Relaxed structures: Fm-3m BaTe(100) on P41212 SiO2(001)

1 cell of BaTe(100) on 1 of SiO2(001), with [01-1] along [100]; the film is strained by −0.2% and −0.2% in the plane and +0.3% along its normal. The learned potential PET-MAD placed the film on the substrate, for up to three pairs of terminations. DFT then relaxed up to 6 Å on each side of the interface, with the rest of the substrate held and the rest of the film rigid, and the same atoms of each slab alone.

The interface (6 Ba, 22 O, 11 Si and 6 Te atoms), relaxed in r2SCAN+rVV10:
45
Lattice="4.9536 0 0 0 4.9536 0 0 0 50.4" pbc="T T F"
O 4.165 1.311 6.705
Si 0.475 0.944 7.45
O 1.103 4.433 7.617
O 1.343 1.916 8.385
Si 1.529 3.457 8.835
O 3.064 3.668 9.273
O 0.587 3.775 10.114
Si 4 3.99 10.548
O 3.791 0.576 10.986
O 3.651 3.046 11.806
Si 3.441 1.513 12.255
O 1.908 1.302 12.705
O 4.385 1.174 13.519
Si 0.964 0.964 13.969
O 1.174 4.385 14.419
O 1.302 1.908 15.233
Si 1.513 3.441 15.683
O 3.046 3.651 16.133
O 0.569 3.779 16.947
Si 3.989 3.989 17.397
O 3.779 0.569 17.847
O 3.651 3.046 18.661
Si 3.441 1.513 19.111
O 1.902 1.308 19.55
O 4.38 1.165 20.375
Si 0.962 0.944 20.81
O 1.178 4.35 21.222
O 1.326 1.868 22.086
Si 1.567 3.416 22.478
O 3.104 3.596 22.913
O 0.645 3.776 23.776
Si 4.029 4.286 24.066
O 3.936 0.898 24.166
Ba 1.265 1.238 25.616
Te 3.624 3.554 26.414
Te 1.346 1.445 29.601
Ba 3.834 3.943 29.76
Ba 1.356 1.457 33.188
Te 3.833 3.934 33.188
Te 1.356 1.457 36.71
Ba 3.833 3.934 36.71
Ba 1.362 1.463 40.233
Te 3.837 3.94 40.212
Ba 3.839 3.937 43.635
Te 1.361 1.462 43.714

The strained slab of Fm-3m BaTe(100) alone (6 Ba and 6 Te atoms), relaxed in r2SCAN+rVV10:
12
Lattice="4.9536 0 0 0 4.9536 0 0 0 30.72" pbc="T T F"
Te 3.878 3.956 6.596
Ba 1.402 1.477 6.674
Te 1.398 1.479 10.097
Ba 3.876 3.954 10.076
Ba 1.396 1.474 13.598
Te 3.873 3.951 13.598
Te 1.396 1.474 17.12
Ba 3.873 3.951 17.12
Ba 1.402 1.48 20.643
Te 3.877 3.958 20.622
Ba 3.879 3.954 24.046
Te 1.401 1.479 24.124

The interface (6 Ba, 22 O, 11 Si and 6 Te atoms), relaxed in r2SCAN+rVV10:
45
Lattice="4.9536 0 0 0 4.9536 0 0 0 51.2" pbc="T T F"
O 3.043 1.301 6.878
Si 1.907 0.943 7.804
O 1.261 4.457 8.103
O 1.221 1.936 8.875
Si 1.504 3.454 9.35
O 3.039 3.633 9.823
O 0.56 3.786 10.611
Si 3.986 3.989 11.078
O 3.769 0.571 11.521
O 3.651 3.046 12.343
Si 3.441 1.513 12.793
O 1.908 1.302 13.242
O 4.385 1.174 14.056
Si 0.964 0.964 14.506
O 1.174 4.385 14.956
O 1.302 1.908 15.77
Si 1.513 3.441 16.22
O 3.046 3.651 16.67
O 0.569 3.779 17.484
Si 3.989 3.989 17.934
O 3.779 0.569 18.384
O 3.651 3.046 19.198
Si 3.441 1.513 19.648
O 1.905 1.278 20.082
O 4.384 1.186 20.917
Si 0.962 0.938 21.348
O 1.143 4.349 21.788
O 1.367 1.865 22.608
Si 1.53 3.414 23.038
O 3.022 3.737 23.543
O 0.561 3.647 24.334
O 3.935 1.479 24.733
Si 3.989 3.05 24.674
Ba 1.232 1.038 26.137
Te 3.592 3.723 27.03
Te 1.327 0.711 30.22
Ba 3.816 3.156 30.368
Ba 1.333 0.681 33.798
Te 3.81 3.158 33.798
Te 1.333 0.681 37.32
Ba 3.81 3.158 37.32
Ba 1.339 0.687 40.843
Te 3.814 3.165 40.822
Ba 3.817 3.161 44.245
Te 1.338 0.686 44.324
